Relaxed structures: Fm-3m TiN(100) on Pmn21 AgCd2GaS4(100)

5 cells of TiN(100) on 1 of AgCd2GaS4(100), with [031] along [001]; the film is strained by +3.1% and −1.2% in the plane and −0.1% along its normal. The learned potential PET-MAD placed the film on the substrate, for up to three pairs of terminations. DFT then relaxed up to 6 Å on each side of the interface, with the rest of the substrate held and the rest of the film rigid, and the same atoms of each slab alone.

The interface (6 Ag, 12 Cd, 6 Ga, 30 N, 24 S and 30 Ti atoms), relaxed in r2SCAN+rVV10:
108
Lattice="6.6091 0 0 0 6.9023 0 0 0 50.4" pbc="T T F"
S 2.684 4.896 7.263
S 5.941 2.275 7.821
Cd 0.461 4.504 8.118
Cd 3.536 2.828 8.191
Ag 3.234 5.634 9.607
Ga 0.045 1.249 9.703
S 2.342 1.209 9.7
S 5.837 6.006 9.714
S 5.892 2.262 11.618
Cd 0.034 4.694 11.722
Cd 3.35 2.215 11.779
S 2.581 4.654 11.878
S 2.542 0.928 13.779
Ag 0.008 1.112 13.779
Ga 3.316 5.688 13.779
S 5.591 5.676 13.779
S 2.567 4.667 15.675
Cd 3.335 2.244 15.791
Cd 0.03 4.659 15.835
S 5.872 2.236 15.951
Ga 0.011 1.214 17.847
S 2.287 1.226 17.847
Ag 3.312 5.79 17.847
S 5.847 5.974 17.847
S 5.872 2.236 19.743
Cd 3.335 2.244 19.903
Cd 0.03 4.659 19.858
S 2.567 4.667 20.018
S 2.542 0.928 21.914
Ag 0.008 1.112 21.914
Ga 3.316 5.688 21.914
S 5.591 5.676 21.914
S 2.567 4.667 23.811
Cd 3.335 2.244 23.926
Cd 0.03 4.659 23.971
S 5.872 2.236 24.086
Ag 3.387 5.846 25.898
Ga 0.026 1.22 25.967
S 2.298 1.234 25.991
S 5.905 5.972 26.012
S 5.833 2.331 27.804
S 2.694 4.619 28.01
Cd 0.194 4.692 28.023
Cd 3.286 2.185 28.117
Ag 0.318 0.94 29.483
S 2.683 0.74 30.111
Ga 3.372 5.355 30.097
S 5.731 5.722 30.06
Ti 5.934 5.931 32.527
Ti 1.973 0.532 32.562
N 6.566 1.153 32.555
N 2.593 2.544 32.616
N 5.245 3.859 32.611
Ti 3.221 4.524 32.62
N 1.264 5.256 32.603
Ti 4.592 1.815 32.678
Ti 0.593 3.2 32.697
N 3.948 6.665 32.675
N 1.946 0.452 34.65
Ti 6.562 1.077 34.693
N 4.591 1.824 34.667
Ti 2.605 2.511 34.717
N 0.613 3.2 34.672
Ti 5.237 3.939 34.706
N 3.258 4.582 34.683
Ti 1.299 5.315 34.689
N 5.91 5.96 34.659
Ti 3.917 6.618 34.681
Ti 1.947 0.46 36.776
N 6.571 1.13 36.814
Ti 4.593 1.825 36.772
N 2.604 2.516 36.823
Ti 0.614 3.197 36.777
N 5.249 3.898 36.82
Ti 3.26 4.577 36.785
N 1.279 5.278 36.814
Ti 5.912 5.967 36.785
N 3.927 6.654 36.817
N 1.945 0.445 38.894
Ti 6.569 1.135 38.922
N 4.589 1.826 38.894
Ti 2.604 2.516 38.922
N 0.623 3.206 38.894
Ti 5.247 3.896 38.922
N 3.267 4.587 38.894
Ti 1.282 5.277 38.922
N 5.911 5.967 38.894
Ti 3.926 6.657 38.922
Ti 1.943 0.444 40.997
N 6.571 1.135 41.017
Ti 4.586 1.825 40.997
N 2.605 2.515 41.017
Ti 0.621 3.205 40.997
N 5.249 3.896 41.017
Ti 3.264 4.586 40.997
N 1.283 5.276 41.017
Ti 5.908 5.966 40.997
N 3.927 6.657 41.017
Ti 6.571 1.133 42.989
Ti 2.605 2.514 42.989
Ti 5.249 3.894 42.989
Ti 1.283 5.275 42.989
Ti 3.927 6.655 42.989
N 1.946 0.447 43.162
N 4.59 1.827 43.162
N 0.624 3.207 43.162
N 3.268 4.588 43.162
N 5.912 5.968 43.162

The strained slab of Fm-3m TiN(100) alone (30 N and 30 Ti atoms), relaxed in r2SCAN+rVV10:
60
Lattice="6.6091 0 0 0 6.9023 0 0 0 24" pbc="T T F"
N 6.574 1.14 6.696
N 2.609 2.52 6.696
N 5.253 3.901 6.695
N 1.287 5.281 6.696
N 3.931 6.662 6.696
Ti 1.948 0.45 6.857
Ti 4.592 1.831 6.857
Ti 0.626 3.211 6.857
Ti 3.269 4.591 6.857
Ti 5.913 5.971 6.857
N 1.948 0.45 8.827
N 4.591 1.831 8.827
N 0.626 3.211 8.827
N 3.27 4.591 8.827
N 5.913 5.972 8.827
Ti 6.574 1.14 8.867
Ti 2.609 2.521 8.867
Ti 5.253 3.901 8.868
Ti 1.288 5.282 8.867
Ti 3.931 6.662 8.868
Ti 1.948 0.451 10.926
Ti 4.592 1.831 10.926
Ti 0.627 3.212 10.926
Ti 3.27 4.592 10.926
Ti 5.914 5.973 10.926
N 6.575 1.141 10.972
N 2.609 2.521 10.971
N 5.253 3.902 10.972
N 1.287 5.282 10.971
N 3.931 6.662 10.972
N 1.95 0.451 13.04
N 4.593 1.832 13.04
N 0.628 3.212 13.04
N 3.272 4.593 13.04
N 5.915 5.973 13.04
Ti 6.574 1.141 13.069
Ti 2.608 2.522 13.069
Ti 5.252 3.902 13.069
Ti 1.287 5.283 13.069
Ti 3.93 6.663 13.069
Ti 1.947 0.45 15.143
Ti 4.591 1.831 15.143
Ti 0.625 3.211 15.143
Ti 3.269 4.592 15.143
Ti 5.913 5.972 15.143
N 6.575 1.141 15.163
N 2.61 2.521 15.163
N 5.253 3.901 15.163
N 1.288 5.282 15.163
N 3.932 6.662 15.163
Ti 6.575 1.139 17.135
Ti 2.61 2.52 17.135
Ti 5.253 3.9 17.135
Ti 1.288 5.281 17.135
Ti 3.932 6.661 17.135
N 1.951 0.452 17.308
N 4.594 1.833 17.308
N 0.629 3.213 17.308
N 3.273 4.594 17.308
N 5.916 5.974 17.308

The interface (6 Ag, 12 Cd, 6 Ga, 30 N, 24 S and 30 Ti atoms), relaxed in r2SCAN+rVV10:
108
Lattice="6.6091 0 0 0 6.9023 0 0 0 50.4" pbc="T T F"
S 2.26 1.436 7.332
S 5.91 5.937 7.428
Ag 3.529 6.31 8.041
Ga 0.283 0.88 8.059
Cd 3.299 2.227 9.485
S 5.863 2.232 9.512
Cd 0.031 4.655 9.461
S 2.572 4.667 9.715
S 2.583 0.946 11.581
S 5.599 5.622 11.584
Ga 3.32 5.684 11.608
Ag 0.047 1.029 11.673
S 2.567 4.667 13.499
Cd 3.335 2.244 13.615
Cd 0.03 4.659 13.659
S 5.872 2.236 13.775
Ga 0.011 1.214 15.671
S 2.287 1.226 15.671
Ag 3.312 5.79 15.671
S 5.847 5.974 15.671
S 5.872 2.236 17.567
Cd 3.335 2.244 17.727
Cd 0.03 4.659 17.682
S 2.567 4.667 17.842
S 2.542 0.928 19.738
Ag 0.008 1.112 19.738
Ga 3.316 5.688 19.738
S 5.591 5.676 19.738
S 2.567 4.667 21.635
Cd 3.335 2.244 21.75
Cd 0.03 4.659 21.795
S 5.872 2.236 21.91
Ga 0.011 1.214 23.806
S 2.287 1.226 23.806
Ag 3.312 5.79 23.806
S 5.847 5.974 23.806
S 5.85 2.283 25.65
Cd 0.089 4.682 25.785
Cd 3.315 2.129 25.939
S 2.619 4.587 25.98
Ag 0.12 1.161 27.689
S 5.675 5.723 27.849
Ga 3.405 5.558 27.889
S 2.608 0.796 27.97
Cd 0.213 4.223 29.437
S 2.682 4.466 29.749
S 6.043 2.013 29.978
Cd 3.557 2.05 29.968
N 3.692 1.95 32.375
N 5.035 4.747 32.447
N 6.357 0.548 32.548
Ti 5.725 2.655 32.517
N 1.071 3.361 32.501
N 2.374 6.13 32.504
Ti 1.706 1.226 32.616
Ti 3.022 4.126 32.552
Ti 0.393 5.441 32.639
Ti 4.392 6.769 32.622
Ti 6.333 0.618 34.64
N 1.734 1.269 34.583
Ti 3.705 2.006 34.593
N 5.69 2.657 34.572
Ti 1.058 3.337 34.611
N 3.039 4.045 34.574
Ti 5.036 4.685 34.612
N 0.397 5.422 34.599
Ti 2.393 6.097 34.636
N 4.365 6.796 34.589
N 6.35 0.589 36.735
Ti 1.721 1.284 36.687
N 3.706 1.97 36.71
Ti 5.684 2.656 36.68
N 1.064 3.347 36.727
Ti 3.05 4.043 36.678
N 5.028 4.727 36.723
Ti 0.403 5.41 36.699
N 2.384 6.11 36.734
Ti 4.369 6.8 36.688
Ti 6.35 0.587 38.827
N 1.726 1.277 38.798
Ti 3.706 1.967 38.827
N 5.691 2.657 38.798
Ti 1.062 3.348 38.827
N 3.047 4.038 38.798
Ti 5.028 4.728 38.827
N 0.404 5.418 38.798
Ti 2.384 6.109 38.827
N 4.369 6.799 38.798
N 6.351 0.588 40.921
Ti 1.723 1.278 40.902
N 3.707 1.968 40.921
Ti 5.689 2.658 40.902
N 1.064 3.349 40.921
Ti 3.045 4.039 40.902
N 5.029 4.729 40.921
Ti 0.401 5.419 40.902
N 2.385 6.109 40.921
Ti 4.367 6.8 40.902
Ti 6.351 0.589 42.893
Ti 3.707 1.969 42.893
Ti 1.064 3.35 42.893
Ti 5.029 4.73 42.893
Ti 2.385 6.111 42.893
N 1.726 1.276 43.066
N 5.692 2.656 43.066
N 3.048 4.037 43.066
N 0.405 5.417 43.066
N 4.37 6.798 43.066
